Relaxed point defects in Ti8N7 (P4332)

Each is one defect in a periodic cell, named by the atoms that it adds and removes. Nearby atoms may have rearranged, and its site needn't be the most stable one. Unless it was free, the lattice is the bulk crystal's, which may come from another functional.

Cu in place of one Ti atom (CuN28Ti31), relaxed in r2SCAN:
60
Lattice="8.4644 0 0 0 8.4644 0 8.4644 8.4644 8.4644" pbc="T T T"
Ti 1.101 7.428 0.939
N 5.3 1.068 1.049
N 3.261 3.161 1.049
Ti 5.276 3.15 1.041
Ti 5.277 7.424 1.039
Cu 8.79 3.165 1.054
N 1.073 5.333 1.072
Ti 3.141 5.275 1.079
N 5.31 5.275 1.057
Ti 7.454 5.414 1.08
N 3.173 7.414 1.053
N 7.435 7.407 1.072
Ti 7.446 9.402 1.088
N 1.082 9.502 1.062
Ti 3.148 9.536 1.149
Ti 3.2 3.192 3.149
Ti 9.525 5.154 3.133
Ti 5.315 5.257 3.074
Ti 9.517 9.651 3.133
N 5.309 3.179 3.171
N 3.184 5.293 3.179
N 7.421 5.294 3.178
Ti 3.281 7.381 3.181
N 5.296 7.394 3.184
Ti 7.31 7.386 3.204
N 3.168 9.516 3.163
Ti 5.313 9.547 3.15
N 7.424 9.518 3.172
N 9.534 11.64 3.193
Ti 7.392 11.661 3.289
Ti 11.62 9.51 5.18
Ti 7.52 5.323 5.27
N 9.535 5.295 5.277
Ti 11.548 5.296 5.264
N 7.42 7.401 5.282
N 11.646 7.402 5.286
Ti 13.739 7.505 5.316
Ti 7.439 9.498 5.268
N 9.54 9.524 5.289
N 13.75 9.525 5.303
Ti 13.735 11.541 5.311
N 7.409 11.649 5.29
Ti 9.562 11.61 5.318
N 11.647 11.633 5.301
Ti 9.558 7.437 5.39
Ti 7.404 11.671 7.293
N 9.548 7.422 7.409
N 13.758 7.406 7.401
N 7.425 9.536 7.418
Ti 13.869 9.543 7.433
Ti 9.444 9.581 7.429
N 9.547 11.634 7.408
N 13.764 11.635 7.411
Ti 11.661 11.732 7.427
Ti 9.526 13.694 7.432
N 11.659 13.744 7.402
N 7.414 13.754 7.403
Ti 11.67 15.765 7.394
Ti 7.406 15.85 7.387
Ti 13.788 13.728 7.507

Cu in place of one N atom (CuN27Ti32), relaxed in r2SCAN:
60
Lattice="8.4644 0 0 0 8.4644 0 8.4644 8.4644 8.4644" pbc="T T T"
Ti 1.158 3.118 1.016
Ti 5.195 3.134 1.035
N 3.178 3.152 1.043
N 1.051 5.286 1.039
Ti 1.083 7.442 0.963
Ti 5.267 7.436 1.035
N 5.29 1.063 1.054
Ti 3.172 5.311 1.068
N 5.297 5.279 1.054
Ti 7.405 5.388 1.069
N 3.171 7.41 1.063
N 7.409 7.404 1.074
Ti 7.413 9.422 1.092
N 9.523 9.517 1.064
Ti 3.168 9.489 1.158
Ti 9.494 5.158 2.985
N 9.511 3.162 3.148
Ti 5.31 5.252 3.056
Ti 5.314 9.546 3.144
Ti 9.497 9.618 3.138
N 5.298 3.165 3.164
N 3.194 5.286 3.169
N 7.392 5.281 3.164
Ti 3.248 7.358 3.21
N 5.29 7.401 3.18
Ti 7.333 7.37 3.222
N 7.41 9.517 3.171
N 11.636 9.506 3.176
Ti 11.652 11.668 3.204
Ti 7.387 11.662 3.275
Cu 9.523 5.359 5.222
Ti 11.64 9.512 5.192
Ti 7.272 5.315 5.284
Ti 11.773 5.297 5.265
N 7.387 7.412 5.294
N 11.653 7.417 5.299
Ti 13.735 7.525 5.329
Ti 7.408 9.513 5.27
N 9.529 9.542 5.294
N 13.748 9.526 5.301
Ti 9.55 11.505 5.331
Ti 13.734 11.529 5.312
N 7.381 11.65 5.291
N 11.66 11.635 5.295
Ti 9.551 7.595 5.423
Ti 7.388 11.678 7.304
N 9.534 7.432 7.418
N 13.747 7.417 7.416
Ti 13.85 9.545 7.447
N 15.867 9.537 7.428
N 9.523 11.628 7.417
N 13.755 11.627 7.418
Ti 11.657 11.741 7.367
N 11.664 13.754 7.395
N 15.85 13.75 7.41
Ti 7.393 15.841 7.377
Ti 11.658 15.77 7.383
Ti 9.423 9.564 7.462
Ti 9.495 13.714 7.54
Ti 13.776 13.733 7.516
